Triclinic RbScTeSe from first principles

This crystal was modelled from RbScTe2 (R-3m; itself a constructed crystal) by replacing 50% of the Te by Se in an ordered pattern.

r2SCAN: meta-GGA DFT (our DFT code), gave the structure
HSE06: hybrid DFT (our DFT code), at the r2SCAN geometry
PBEsol: plane-wave DFT (our DFT code), relaxed for itself

Computing times, on virtual CPUs of a shared AMD EPYC server
Method | k-points | One run
r2SCAN (our DFT code) | 4×4×3 | 2.4 min on 1 CPU
PBEsol (our DFT code) | 4×4×3 | 97 s on 1 CPU
r2SCAN+D3(BJ)-ATM (our DFT code) | 4×4×3 | 1.9 min on 2 CPUs
DD-r2SCANH (VASP) | 3×3×2 | not given
HSE06 (our DFT code) | 3×3×2 | 79 s on 2 CPUs
One run is the wall time to compute the 12-atom cell from scratch, at fixed geometry with those k-points, plus any analysis of its bands, orbitals and charges, which differs between methods. One run of DD-r2SCANH (VASP) leaves out the run for its permittivity.

Spin-orbit coupling is left out of the properties listed below, though the crystal holds Te.

The crystal is triclinic (P1). Its primitive cell in extended XYZ format, in Å:
12
Lattice="3.6255 6.2761 -0.0009 -3.6123 6.2685 0.0192 -2.4354 0.0094 8.1908" pbc="T T T"
Sc -1.165 6.36 4.158
Sc -1.298 10.301 4.155
Sc -1.168 2.176 4.144
Rb 1.118 6.368 8.124
Rb -2.325 4.009 8.174
Rb -2.462 8.464 8.151
Te -3.631 6.226 5.754
Te -2.43 4.233 2.51
Te 1.221 6.284 2.507
Se -0.015 4.212 5.577
Se 0.02 8.376 5.58
Se -2.433 8.333 2.696

Rb has 3 Se at 3.42 to 3.65 and 3 Te at 3.45 to 3.59 Å; Sc has 3 Se at 2.70 to 2.83 and 3 Te at 2.90 to 3.01 Å.

Property | r2SCAN | HSE06 | PBEsol
Band gap (eV) | 1.42 | 1.92 | 0.94
Formation energy (eV/atom) | −1.656 | n/a | −1.411
Volume per atom (Å³) | 30.96 | n/a | 29.74
Mean static permittivity | 14.3 | n/a | 16.1
Bulk modulus (GPa) | n/a | n/a | 36
Harmonic-mean hole mass (m_e) | 0.40 | n/a | 0.33

In r2SCAN the gap is indirect; the valence edge is mainly Te p and Se p; the conduction edge is mainly Sc d.

At 0 K, r2SCAN finds no imaginary vibration at the zone centre. Its r2SCAN energy of mixing from RbScTe2 and RbScSe2 in the R-3m structure is +18 meV/atom.